Relaxed structures from a DFT study of CoCp2 adsorbed on β-Si3N4(0001) with 6.0 NH2 and 6.0 NH per nm²

They can include metastable forms and reference structures, such as a clean host or a free molecule. Learned potentials proposed many of the starting structures, and made any amorphous part.

A slab (C10CoH55N69Si45, net moment 1 μB), relaxed in r2SCAN+rVV10 with the first 60 atoms held:
180
Lattice="13.1581 0 0 -6.5791 11.3953 0 0 0 30" pbc="T T F"
H 10.907 0.976 5
H 6.859 1.361 5
H 1.971 1.461 5
H 4.328 4.775 5
H 0.28 5.159 5
H 8.55 5.26 5
H -2.251 8.573 5
H 6.859 8.957 5
H 1.971 9.058 5
H 4.546 1.866 5.36
H -0.657 2.727 5.36
H 9.268 3.005 5.359
H -2.033 5.664 5.36
H 5.922 6.525 5.36
H 2.689 6.803 5.359
H 4.546 9.463 5.36
H -0.657 10.323 5.36
H -3.89 10.602 5.359
N 8.772 0 6.197
Si 10.487 0.212 6.197
Si 7.731 1.379 6.197
Si 1.52 2.207 6.197
N -0.203 2.392 6.197
N 4.609 2.426 6.197
N 8.752 2.779 6.197
N 2.193 3.798 6.197
Si 3.908 4.011 6.197
Si 1.152 5.177 6.197
Si 8.099 6.006 6.197
N -1.97 6.225 6.197
N 6.376 6.191 6.197
N 2.173 6.577 6.197
N -4.386 7.597 6.197
Si -2.672 7.809 6.197
Si 7.731 8.975 6.197
Si 1.52 9.804 6.197
N -0.203 9.989 6.197
N 4.609 10.023 6.197
N -4.406 10.375 6.197
N 4.386 0 7.649
N 10.985 1.02 7.649
N 1.97 1.372 7.649
N 6.782 1.406 7.649
Si 5.059 1.591 7.649
Si -1.152 2.42 7.649
Si 9.251 3.586 7.649
N -2.193 3.799 7.649
N 4.406 4.818 7.649
N 0.203 5.205 7.649
N 8.549 5.171 7.649
Si -1.52 5.389 7.649
Si 5.427 6.218 7.649
Si 2.672 7.384 7.649
N 4.386 7.597 7.649
N -2.173 8.617 7.649
N 1.97 8.969 7.649
N 6.782 9.003 7.649
Si 5.059 9.188 7.649
Si -1.152 10.017 7.649
Si -3.908 11.183 7.649
N 8.772 0 9.13
Si 10.493 0.201 9.102
Si 7.738 1.391 9.102
Si 1.505 2.207 9.102
N -0.219 2.392 9.094
N 4.617 2.412 9.096
N 8.76 2.792 9.094
N 2.192 3.798 9.131
Si 3.913 3.998 9.102
Si 1.159 5.189 9.102
Si 8.085 6.007 9.102
N -1.961 6.212 9.095
N 6.36 6.189 9.095
N 2.181 6.59 9.095
N -4.386 7.597 9.131
Si -2.665 7.797 9.102
Si 7.738 8.987 9.101
Si 1.506 9.805 9.102
N -0.22 9.989 9.096
N 4.617 10.01 9.095
N -4.398 10.39 9.096
N 10.992 1.002 10.557
N 1.95 1.376 10.557
N 6.796 1.421 10.557
Si 5.077 1.588 10.559
Si -1.164 2.409 10.556
Si 9.248 3.602 10.554
N -2.192 3.8 10.646
N 4.408 4.802 10.555
N 0.216 5.22 10.557
N 8.533 5.175 10.555
Si -1.503 5.386 10.556
Si 5.415 6.205 10.555
Si 2.667 7.401 10.556
N 4.386 7.596 10.649
N -2.169 8.599 10.557
N 1.953 8.973 10.556
N 6.794 9.014 10.554
Si 5.074 9.183 10.556
Si -1.163 10.005 10.559
Si -3.914 11.198 10.559
N 4.385 0 10.658
N -0.158 2.425 11.937
N 4.564 2.458 11.939
N 8.757 2.727 11.935
N -2.015 6.25 11.94
N 6.421 6.209 11.937
N 2.172 6.527 11.939
N -0.156 10.015 11.941
N 4.564 10.049 11.939
N -4.41 10.316 11.94
Si 10.479 0.227 12.021
Si 7.729 1.365 12.02
Si 1.535 2.215 12.017
Si 3.897 4.029 12.02
Si 1.143 5.165 12.021
Si 8.115 6.001 12.02
Si -2.684 7.82 12.018
Si 7.718 8.951 12.018
Si 1.54 9.806 12.02
N 8.774 0 12.18
N 2.192 3.803 12.186
N 8.77 7.592 12.185
H 4.143 1.827 12.621
H 9.509 2.688 12.622
H -0.502 3.098 12.621
H -2.432 5.616 12.621
H 2.929 6.486 12.621
H 6.077 6.882 12.62
H 4.144 9.417 12.62
H -3.643 10.246 12.608
H -0.485 10.707 12.615
N 10.92 1.127 13.429
N 6.732 1.295 13.42
N 2.099 1.37 13.411
N 4.334 4.931 13.429
N 0.144 5.095 13.43
N 8.677 5.172 13.428
N -2.248 8.729 13.422
N 6.716 8.869 13.421
N 2.1 8.977 13.43
H 1.815 0.406 13.506
H 11.9 1.325 13.569
H 6.055 2.026 13.581
H 8.361 4.223 13.571
H 5.313 5.12 13.585
H -0.523 5.841 13.567
H 1.784 8.028 13.567
H -1.269 8.937 13.562
H 6.034 9.594 13.585
H 10.479 0.814 14.283
H 7.167 0.994 14.279
H 2.039 1.861 14.291
H 3.868 4.646 14.278
H 0.639 4.878 14.283
H 8.626 5.711 14.281
H -2.701 8.446 14.279
H 7.163 8.562 14.272
H 2.034 9.516 14.283
H -2.295 11.285 14.364
H -5.359 10.557 15.237
C 4.555 0.132 15.38
H 4.072 2.317 15.503
C 4.452 1.428 15.983
H -1.216 9.587 16.157
C -1.429 10.633 16.319
C -5.131 10.741 16.277
H 0.859 1.494 16.538
C 1.238 0.581 16.97
H -4.42 8.736 16.99
Co -3.306 11.379 16.974
C -4.659 9.766 17.209
C 4.85 1.3 17.327
C -1.313 11.331 17.542
H 4.84 2.077 18.077
C 1.71 0.407 18.285
C -4.439 10.434 18.432
H -0.959 10.925 18.478
H 1.746 1.161 19.057
H -4.03 10 19.332

A slab (C10CoH55N69Si45, net moment 1 μB), relaxed in r2SCAN+rVV10 with the first 60 atoms held:
180
Lattice="13.1581 0 0 -6.5791 11.3953 0 0 0 30" pbc="T T F"
H 10.907 0.976 5
H 6.859 1.361 5
H 1.971 1.461 5
H 4.328 4.775 5
H 0.28 5.159 5
H 8.55 5.26 5
H -2.251 8.573 5
H 6.859 8.957 5
H 1.971 9.058 5
H 4.546 1.866 5.36
H -0.657 2.727 5.36
H 9.268 3.005 5.359
H -2.033 5.664 5.36
H 5.922 6.525 5.36
H 2.689 6.803 5.359
H 4.546 9.463 5.36
H -0.657 10.323 5.36
H -3.89 10.602 5.359
N 8.772 0 6.197
Si 10.487 0.212 6.197
Si 7.731 1.379 6.197
Si 1.52 2.207 6.197
N -0.203 2.392 6.197
N 4.609 2.426 6.197
N 8.752 2.779 6.197
N 2.193 3.798 6.197
Si 3.908 4.011 6.197
Si 1.152 5.177 6.197
Si 8.099 6.006 6.197
N -1.97 6.225 6.197
N 6.376 6.191 6.197
N 2.173 6.577 6.197
N -4.386 7.597 6.197
Si -2.672 7.809 6.197
Si 7.731 8.975 6.197
Si 1.52 9.804 6.197
N -0.203 9.989 6.197
N 4.609 10.023 6.197
N -4.406 10.375 6.197
N 4.386 0 7.649
N 10.985 1.02 7.649
N 1.97 1.372 7.649
N 6.782 1.406 7.649
Si 5.059 1.591 7.649
Si -1.152 2.42 7.649
Si 9.251 3.586 7.649
N -2.193 3.799 7.649
N 4.406 4.818 7.649
N 0.203 5.205 7.649
N 8.549 5.171 7.649
Si -1.52 5.389 7.649
Si 5.427 6.218 7.649
Si 2.672 7.384 7.649
N 4.386 7.597 7.649
N -2.173 8.617 7.649
N 1.97 8.969 7.649
N 6.782 9.003 7.649
Si 5.059 9.188 7.649
Si -1.152 10.017 7.649
Si -3.908 11.183 7.649
N 8.772 0 9.13
Si 10.493 0.2 9.102
Si 7.738 1.39 9.102
Si 1.506 2.208 9.102
N -0.219 2.392 9.095
N 4.617 2.413 9.095
N 8.76 2.792 9.095
N 2.194 3.798 9.132
Si 3.915 3.999 9.102
Si 1.16 5.189 9.102
Si 8.085 6.007 9.101
N -1.961 6.212 9.094
N 6.359 6.19 9.096
N 2.182 6.591 9.096
N -4.387 7.597 9.131
Si -2.665 7.797 9.101
Si 7.738 8.987 9.101
Si 1.505 9.805 9.102
N -0.219 9.99 9.094
N 4.618 10.009 9.096
N -4.4 10.389 9.095
N 4.384 0.002 10.646
N 10.99 1.003 10.556
N 1.95 1.376 10.557
N 6.794 1.421 10.556
Si 5.075 1.587 10.556
Si -1.164 2.408 10.556
Si 9.247 3.601 10.556
N -2.192 3.799 10.649
N 4.412 4.8 10.558
N 0.217 5.215 10.555
N 8.534 5.175 10.553
Si -1.502 5.386 10.555
Si 5.418 6.205 10.56
Si 2.665 7.401 10.559
N -2.169 8.601 10.554
N 1.95 8.974 10.556
N 6.796 9.016 10.557
Si 5.075 9.184 10.559
Si -1.166 10.008 10.553
Si -3.913 11.2 10.556
N 4.387 7.596 10.659
N -0.16 2.417 11.94
N 4.559 2.45 11.938
N 8.752 2.726 11.938
N 6.43 6.213 11.942
N -2.008 6.255 11.936
N 2.17 6.521 11.939
N -0.163 10.02 11.934
N 4.561 10.05 11.941
N -4.404 10.323 11.939
Si 10.474 0.229 12.02
Si 7.721 1.364 12.021
Si 1.534 2.206 12.021
Si 3.893 4.021 12.018
Si 1.141 5.159 12.02
Si 8.128 6.006 12.018
Si -2.675 7.826 12.019
Si 7.729 8.959 12.018
Si 1.53 9.809 12.019
N 8.77 0.002 12.18
N 2.19 3.796 12.186
N -4.38 7.597 12.184
H 4.147 1.816 12.622
H 9.508 2.68 12.62
H -0.502 3.093 12.622
H -2.42 5.62 12.618
H 2.923 6.476 12.624
H 6.106 6.914 12.61
H 4.122 9.42 12.612
H -3.647 10.28 12.621
H -0.505 10.69 12.621
N 10.912 1.127 13.431
N 6.722 1.295 13.429
N 2.095 1.375 13.43
N 4.341 4.93 13.418
N 0.142 5.088 13.429
N 8.706 5.179 13.417
N -2.238 8.727 13.428
N 6.719 8.884 13.417
N 2.082 8.98 13.419
H 5.321 5.157 13.517
H 6.044 9.624 13.547
H 1.782 0.424 13.565
H 11.892 1.33 13.567
H 6.061 2.045 13.57
H 8.417 4.228 13.589
H -0.512 5.842 13.58
H 1.787 8.029 13.581
H -1.259 8.927 13.572
H 10.48 0.799 14.284
H 7.213 1.066 14.282
H 2.032 1.911 14.284
H 3.947 4.612 14.292
H 0.628 4.842 14.28
H 8.772 5.72 14.266
H 4.485 7.618 14.331
H -2.68 8.413 14.281
H 7.174 8.626 14.281
H 2.135 9.507 14.278
H 6.744 5.506 15.197
C 4.179 7.788 15.351
H 2.637 6.192 15.664
H 5.382 9.584 15.946
C 3.185 7.034 16.058
C 6.554 5.677 16.246
C 4.638 8.843 16.196
H 7.904 7.407 16.72
H 5.095 4.051 16.753
Co 5.087 6.917 16.963
C 5.692 4.891 17.076
C 7.189 6.67 17.055
C 3.134 7.532 17.373
C 4.052 8.642 17.465
H 2.529 7.15 18.181
C 6.608 6.594 18.338
C 5.686 5.485 18.353
H 4.237 9.227 18.354
H 5.097 5.171 19.201
H 6.821 7.241 19.175

A slab (C10CoH55N69Si45, net moment 1 μB), relaxed in r2SCAN+rVV10 with the first 60 atoms held:
180
Lattice="13.1581 0 0 -6.5791 11.3953 0 0 0 30" pbc="T T F"
H 10.907 0.976 5
H 6.859 1.361 5
H 1.971 1.461 5
H 4.328 4.775 5
H 0.28 5.159 5
H 8.55 5.26 5
H -2.251 8.573 5
H 6.859 8.957 5
H 1.971 9.058 5
H 4.546 1.866 5.36
H -0.657 2.727 5.36
H 9.268 3.005 5.359
H -2.033 5.664 5.36
H 5.922 6.525 5.36
H 2.689 6.803 5.359
H 4.546 9.463 5.36
H -0.657 10.323 5.36
H -3.89 10.602 5.359
N 8.772 0 6.197
Si 10.487 0.212 6.197
Si 7.731 1.379 6.197
Si 1.52 2.207 6.197
N -0.203 2.392 6.197
N 4.609 2.426 6.197
N 8.752 2.779 6.197
N 2.193 3.798 6.197
Si 3.908 4.011 6.197
Si 1.152 5.177 6.197
Si 8.099 6.006 6.197
N -1.97 6.225 6.197
N 6.376 6.191 6.197
N 2.173 6.577 6.197
N -4.386 7.597 6.197
Si -2.672 7.809 6.197
Si 7.731 8.975 6.197
Si 1.52 9.804 6.197
N -0.203 9.989 6.197
N 4.609 10.023 6.197
N -4.406 10.375 6.197
N 4.386 0 7.649
N 10.985 1.02 7.649
N 1.97 1.372 7.649
N 6.782 1.406 7.649
Si 5.059 1.591 7.649
Si -1.152 2.42 7.649
Si 9.251 3.586 7.649
N -2.193 3.799 7.649
N 4.406 4.818 7.649
N 0.203 5.205 7.649
N 8.549 5.171 7.649
Si -1.52 5.389 7.649
Si 5.427 6.218 7.649
Si 2.672 7.384 7.649
N 4.386 7.597 7.649
N -2.173 8.617 7.649
N 1.97 8.969 7.649
N 6.782 9.003 7.649
Si 5.059 9.188 7.649
Si -1.152 10.017 7.649
Si -3.908 11.183 7.649
N 8.773 0 9.132
Si 10.494 0.2 9.102
Si 7.739 1.39 9.102
Si 1.506 2.208 9.101
N -0.22 2.392 9.096
N 4.617 2.413 9.095
N 8.761 2.793 9.096
N 2.192 3.798 9.131
Si 3.913 3.999 9.102
Si 1.159 5.189 9.102
Si 8.085 6.006 9.102
N -1.962 6.21 9.096
N 6.36 6.191 9.094
N 2.18 6.591 9.095
N -4.386 7.597 9.13
Si -2.666 7.797 9.102
Si 7.738 8.987 9.102
Si 1.506 9.805 9.102
N -0.219 9.989 9.095
N 4.617 10.01 9.095
N -4.399 10.389 9.095
N 4.386 0.001 10.649
N 10.991 1.001 10.557
N 1.954 1.376 10.554
N 6.795 1.417 10.555
Si 5.076 1.587 10.555
Si -1.162 2.406 10.559
Si 9.244 3.603 10.559
N 4.41 4.803 10.555
N 0.216 5.217 10.557
N 8.529 5.176 10.557
Si -1.504 5.386 10.559
Si 5.414 6.208 10.554
Si 2.666 7.401 10.556
N 4.384 7.597 10.646
N -2.169 8.6 10.556
N 1.95 8.973 10.557
N 6.794 9.018 10.556
Si 5.075 9.183 10.556
Si -1.164 10.005 10.556
Si -3.911 11.198 10.556
N -2.193 3.797 10.658
N -0.15 2.418 11.941
N 4.57 2.456 11.937
N 8.748 2.723 11.939
N 6.418 6.221 11.935
N -2.017 6.252 11.941
N 2.174 6.525 11.94
N -0.16 10.013 11.94
N 4.558 10.046 11.937
N -4.406 10.323 11.939
Si 10.471 0.222 12.017
Si 7.72 1.36 12.02
Si 1.547 2.208 12.018
Si 3.903 4.027 12.02
Si 1.149 5.161 12.018
Si 8.111 6.011 12.02
Si -2.684 7.826 12.02
Si 7.721 8.961 12.021
Si 1.534 9.803 12.021
N 2.198 3.799 12.185
N -4.388 7.599 12.18
N 2.189 11.392 12.185
H 4.159 1.821 12.62
H 9.503 2.675 12.622
H -0.473 3.119 12.608
H -2.452 5.622 12.614
H 2.931 6.481 12.621
H 6.075 6.891 12.622
H 4.147 9.412 12.621
H -3.649 10.275 12.62
H -0.502 10.689 12.622
N 10.921 1.132 13.412
N 6.72 1.288 13.429
N 2.121 1.381 13.42
N 4.34 4.928 13.428
N 0.142 5.084 13.421
N 8.668 5.182 13.42
N -2.246 8.725 13.43
N 6.722 8.893 13.429
N 2.095 8.972 13.43
H 11.898 1.369 13.505
H 1.834 0.428 13.585
H 6.067 2.042 13.584
H 8.373 4.231 13.581
H 5.32 5.129 13.571
H -0.528 5.827 13.56
H 1.782 8.022 13.566
H -1.266 8.927 13.567
H 6.06 9.643 13.569
H 10.53 0.827 14.292
H 7.202 1.031 14.278
H 2.165 1.921 14.271
H -2.065 3.77 14.35
H 3.899 4.615 14.281
H 0.61 4.829 14.279
H 8.714 5.709 14.279
H -2.68 8.398 14.283
H 7.213 8.667 14.283
H 2.034 9.509 14.283
H 0.11 1.504 15.221
C 10.759 3.899 15.367
H 9.136 2.363 15.541
C 9.708 3.155 15.999
H -1.14 5.602 16.096
C -0.135 1.636 16.265
C -1.925 4.886 16.282
H 11.478 0.048 16.615
H 1.25 3.286 16.893
C 12.086 0.849 17.008
Co -1.592 2.903 16.967
C 0.491 2.564 17.154
C 9.63 3.588 17.336
C -2.566 4.647 17.519
H 8.978 3.194 18.101
C 12.034 1.38 18.311
C -0.162 2.45 18.399
H -2.387 5.176 18.443
H 11.388 1.051 19.111
H 0.029 3.048 19.277

A slab (C10CoH55N69Si45, net moment 1 μB), relaxed in r2SCAN+rVV10 with the first 60 atoms held:
180
Lattice="13.1581 0 0 -6.5791 11.3953 0 0 0 30" pbc="T T F"
H 10.907 0.976 5
H 6.859 1.361 5
H 1.971 1.461 5
H 4.328 4.775 5
H 0.28 5.159 5
H 8.55 5.26 5
H -2.251 8.573 5
H 6.859 8.957 5
H 1.971 9.058 5
H 4.546 1.866 5.36
H -0.657 2.727 5.36
H 9.268 3.005 5.359
H -2.033 5.664 5.36
H 5.922 6.525 5.36
H 2.689 6.803 5.359
H 4.546 9.463 5.36
H -0.657 10.323 5.36
H -3.89 10.602 5.359
N 8.772 0 6.197
Si 10.487 0.212 6.197
Si 7.731 1.379 6.197
Si 1.52 2.207 6.197
N -0.203 2.392 6.197
N 4.609 2.426 6.197
N 8.752 2.779 6.197
N 2.193 3.798 6.197
Si 3.908 4.011 6.197
Si 1.152 5.177 6.197
Si 8.099 6.006 6.197
N -1.97 6.225 6.197
N 6.376 6.191 6.197
N 2.173 6.577 6.197
N -4.386 7.597 6.197
Si -2.672 7.809 6.197
Si 7.731 8.975 6.197
Si 1.52 9.804 6.197
N -0.203 9.989 6.197
N 4.609 10.023 6.197
N -4.406 10.375 6.197
N 4.386 0 7.649
N 10.985 1.02 7.649
N 1.97 1.372 7.649
N 6.782 1.406 7.649
Si 5.059 1.591 7.649
Si -1.152 2.42 7.649
Si 9.251 3.586 7.649
N -2.193 3.799 7.649
N 4.406 4.818 7.649
N 0.203 5.205 7.649
N 8.549 5.171 7.649
Si -1.52 5.389 7.649
Si 5.427 6.218 7.649
Si 2.672 7.384 7.649
N 4.386 7.597 7.649
N -2.173 8.617 7.649
N 1.97 8.969 7.649
N 6.782 9.003 7.649
Si 5.059 9.188 7.649
Si -1.152 10.017 7.649
Si -3.908 11.183 7.649
N 8.772 0 9.133
Si 10.493 0.2 9.101
Si 7.737 1.391 9.104
Si 1.506 2.208 9.103
N -0.218 2.393 9.093
N 4.617 2.413 9.095
N 8.759 2.793 9.095
N 2.193 3.799 9.132
Si 3.914 3.998 9.103
Si 1.158 5.189 9.102
Si 8.085 6.007 9.102
N -1.963 6.212 9.095
N 6.36 6.19 9.095
N 2.18 6.591 9.095
N -4.386 7.597 9.132
Si -2.665 7.798 9.103
Si 7.738 8.988 9.102
Si 1.506 9.805 9.102
N -0.219 9.989 9.095
N 4.617 10.009 9.094
N -4.399 10.389 9.095
N 4.386 0 10.648
N 10.994 1.001 10.553
N 1.952 1.376 10.558
N 6.795 1.422 10.559
Si 5.075 1.587 10.558
Si -1.164 2.409 10.552
Si 9.245 3.602 10.556
N -2.194 3.799 10.647
N 4.412 4.8 10.557
N 0.215 5.222 10.557
N 8.53 5.175 10.558
Si -1.505 5.386 10.556
Si 5.415 6.206 10.555
Si 2.667 7.401 10.556
N 4.386 7.596 10.646
N -2.167 8.598 10.558
N 1.951 8.973 10.558
N 6.794 9.018 10.557
Si 5.074 9.182 10.555
Si -1.163 10.005 10.557
Si -3.912 11.199 10.557
N -0.152 2.439 11.929
N 4.558 2.451 11.938
N 8.758 2.723 11.94
N -2.021 6.248 11.94
N 6.42 6.223 11.937
N 2.178 6.525 11.94
N -0.158 10.02 11.94
N 4.555 10.043 11.935
N -4.403 10.321 11.938
Si 10.476 0.223 12.014
Si 7.722 1.363 12.026
Si 1.54 2.213 12.021
Si 3.899 4.026 12.021
Si 1.147 5.164 12.018
Si 8.114 6.011 12.018
Si -2.682 7.824 12.022
Si 7.723 8.962 12.02
Si 1.536 9.807 12.021
N 8.773 0.001 12.189
N 2.195 3.803 12.184
N -4.386 7.598 12.186
H 4.143 1.82 12.624
H 9.53 2.664 12.603
H -0.485 3.134 12.596
H -2.435 5.616 12.623
H 2.937 6.475 12.618
H 6.079 6.899 12.62
H 4.132 9.411 12.616
H -3.646 10.277 12.62
H -0.495 10.701 12.62
N 10.955 1.139 13.392
N 6.72 1.296 13.43
N 2.085 1.378 13.431
H 11.938 1.365 13.447
N 4.339 4.928 13.429
N 0.146 5.1 13.431
N 8.662 5.167 13.429
N -2.241 8.725 13.428
N 6.72 8.896 13.427
N 2.094 8.972 13.43
H 1.781 0.422 13.546
H 8.311 4.225 13.533
H 6.041 9.634 13.547
H 6.042 2.034 13.553
H 5.32 5.131 13.562
H -0.516 5.855 13.551
H 1.786 8.018 13.551
H -1.264 8.941 13.562
H 10.596 0.847 14.289
H 7.206 1.097 14.294
H 1.982 1.898 14.293
H 3.914 4.594 14.283
H 0.664 4.93 14.283
H 8.55 5.694 14.285
H -2.676 8.413 14.285
H 7.213 8.698 14.286
H 1.999 9.501 14.286
H 9.165 2.74 14.966
H -0.799 3.089 15.001
H 12.68 0.484 15.656
H 9.178 0.165 15.776
C 9.127 2.395 15.988
C -0.714 2.683 15.999
C -0.533 1.315 16.343
C 9.129 1.038 16.409
Co 10.818 2.118 17.128
H 9.012 4.314 17.147
C 9.044 3.236 17.152
C -0.722 3.462 17.209
H -0.834 4.534 17.266
C 9.201 1.047 17.828
C -0.584 1.235 17.758
H 12.625 0.329 18.343
C 9.088 2.406 18.286
C -0.652 2.571 18.293
H 9.273 0.177 18.463
H 9.092 2.726 19.316
H -0.687 2.829 19.34

A slab (C10CoH55N69Si45, net moment 1 μB), relaxed in r2SCAN+rVV10 with the first 60 atoms held:
180
Lattice="13.1581 0 0 -6.5791 11.3953 0 0 0 30" pbc="T T F"
H 10.91 0.98 5
H 6.86 1.36 5
H 1.97 1.46 5
H 4.33 4.78 5
H 0.28 5.16 5
H 8.55 5.26 5
H -2.25 8.57 5
H 6.86 8.96 5
H 1.97 9.06 5
H 4.55 1.87 5.36
H -0.66 2.73 5.36
H 9.27 3 5.36
H -2.03 5.66 5.36
H 5.92 6.52 5.36
H 2.69 6.8 5.36
H 4.55 9.46 5.36
H -0.66 10.32 5.36
H -3.89 10.6 5.36
N 8.77 0 6.2
Si 10.49 0.21 6.2
Si 7.73 1.38 6.2
Si 1.52 2.21 6.2
N -0.2 2.39 6.2
N 4.61 2.43 6.2
N 8.75 2.78 6.2
N 2.19 3.8 6.2
Si 3.91 4.01 6.2
Si 1.15 5.18 6.2
Si 8.1 6.01 6.2
N -1.97 6.22 6.2
N 6.38 6.19 6.2
N 2.17 6.58 6.2
N 8.768 7.6 6.2
Si -2.67 7.81 6.2
Si 7.73 8.98 6.2
Si 1.52 9.8 6.2
N -0.2 9.99 6.2
N 4.61 10.02 6.2
N -4.41 10.38 6.2
N 4.39 0 7.65
N 10.98 1.02 7.65
N 1.97 1.37 7.65
N 6.78 1.41 7.65
Si 5.06 1.59 7.65
Si -1.15 2.42 7.65
Si 9.25 3.59 7.65
N -2.19 3.8 7.65
N 4.41 4.82 7.65
N 0.2 5.2 7.65
N 8.55 5.17 7.65
Si -1.52 5.39 7.65
Si 5.43 6.22 7.65
Si 2.67 7.38 7.65
N 4.39 7.6 7.65
N -2.17 8.62 7.65
N 1.97 8.97 7.65
N 6.78 9 7.65
Si 5.06 9.19 7.65
Si -1.15 10.02 7.65
Si -3.91 11.18 7.65
N 8.771 0.002 9.133
Si 10.491 0.201 9.104
Si 7.737 1.393 9.103
Si 1.506 2.206 9.103
N -0.218 2.39 9.096
N 4.616 2.412 9.097
N 8.76 2.794 9.095
N 2.193 3.797 9.132
Si 3.915 3.998 9.102
Si 1.158 5.186 9.103
Si 8.087 6.006 9.103
N -1.961 6.214 9.096
N 6.362 6.19 9.097
N 2.18 6.589 9.096
N -4.385 7.598 9.132
Si -2.664 7.799 9.103
Si 7.737 8.986 9.103
Si 1.506 9.806 9.104
N -0.22 9.99 9.098
N 4.617 10.011 9.096
N -4.399 10.388 9.097
N 10.991 1.003 10.558
N 1.95 1.376 10.559
N 6.796 1.422 10.558
Si 5.076 1.589 10.56
Si -1.164 2.409 10.557
Si 9.248 3.602 10.556
N -2.192 3.8 10.647
N 4.409 4.802 10.556
N 0.216 5.22 10.558
N 8.534 5.176 10.557
Si -1.504 5.386 10.557
Si 5.416 6.206 10.556
Si 2.667 7.4 10.557
N 4.386 7.596 10.65
N -2.169 8.6 10.559
N 1.953 8.973 10.557
N 6.793 9.014 10.555
Si 5.073 9.184 10.557
Si -1.163 10.006 10.56
Si -3.914 11.198 10.56
N 4.384 0 10.659
N -0.159 2.425 11.938
N 4.563 2.458 11.94
N 8.757 2.727 11.937
N 6.421 6.209 11.938
N -2.015 6.251 11.94
N 2.172 6.527 11.94
N -0.156 10.015 11.942
N 4.564 10.05 11.94
N -4.411 10.316 11.942
Si 10.478 0.228 12.022
Si 7.728 1.366 12.021
Si 1.535 2.216 12.018
Si 3.897 4.03 12.021
Si 1.143 5.165 12.021
Si 8.115 6.002 12.021
Si -2.684 7.821 12.019
Si 7.717 8.951 12.02
Si 1.54 9.806 12.021
N 8.774 0 12.181
N 2.192 3.804 12.186
N 8.77 7.593 12.186
H 4.143 1.828 12.623
H 9.509 2.688 12.624
H -0.502 3.098 12.622
H -2.431 5.617 12.622
H 2.928 6.486 12.622
H 6.077 6.882 12.622
H 4.143 9.418 12.621
H -3.643 10.245 12.609
H -0.484 10.708 12.616
N 10.919 1.127 13.43
N 6.731 1.296 13.421
N 2.098 1.371 13.413
N 4.333 4.932 13.43
N 0.143 5.095 13.431
N 8.677 5.173 13.43
N -2.248 8.731 13.422
N 6.714 8.868 13.421
N 2.1 8.978 13.431
H 1.815 0.406 13.504
H 11.9 1.325 13.57
H 6.055 2.026 13.583
H 8.361 4.224 13.573
H 5.313 5.12 13.585
H -0.523 5.841 13.568
H 1.784 8.028 13.569
H -1.269 8.94 13.562
H 6.031 9.592 13.584
H 10.479 0.814 14.284
H 7.165 0.991 14.28
H 2.023 1.861 14.293
H 3.87 4.641 14.279
H 0.639 4.879 14.284
H 8.626 5.712 14.283
H -2.703 8.454 14.281
H 7.16 8.562 14.273
H 2.034 9.517 14.284
H -2.288 11.305 14.357
H -5.347 10.553 15.217
C 4.564 0.133 15.377
H 4.036 2.305 15.552
C 4.437 1.414 16.011
H -1.167 9.589 16.107
C -1.399 10.626 16.293
C -5.112 10.692 16.262
H 0.86 1.426 16.623
H -4.371 8.666 16.878
C 1.25 0.498 17.011
Co -3.289 11.321 16.971
C -4.621 9.682 17.145
C 4.846 1.266 17.349
C -1.296 11.299 17.532
H 4.824 2.026 18.115
C 1.733 0.27 18.314
C -4.395 10.298 18.394
H -0.931 10.879 18.457
H 1.767 0.989 19.119
H -3.971 9.829 19.269

The free adsorbate (C10CoH10, net moment 1 μB), relaxed in r2SCAN+rVV10:
21
C10CoH10
Co -0.001 0.001 -0.001
C -1.824 -0.636 -0.693
C -2.03 0.603 -0.006
C -1.56 0.432 1.31
C -1.133 -0.938 1.461
C -1.355 -1.61 0.242
H -2.047 -0.821 -1.733
H -2.395 1.519 -0.443
H -1.52 1.188 2.078
H -0.725 -1.369 2.362
H -1.12 -2.64 0.024
C 1.177 1.454 -0.988
C 1.574 1.32 0.355
C 1.992 -0.044 0.566
C 1.876 -0.741 -0.655
C 1.285 0.159 -1.593
H 0.784 2.342 -1.457
H 1.562 2.095 1.106
H 2.349 -0.45 1.5
H 2.091 -1.784 -0.822
H 1.02 -0.08 -2.612
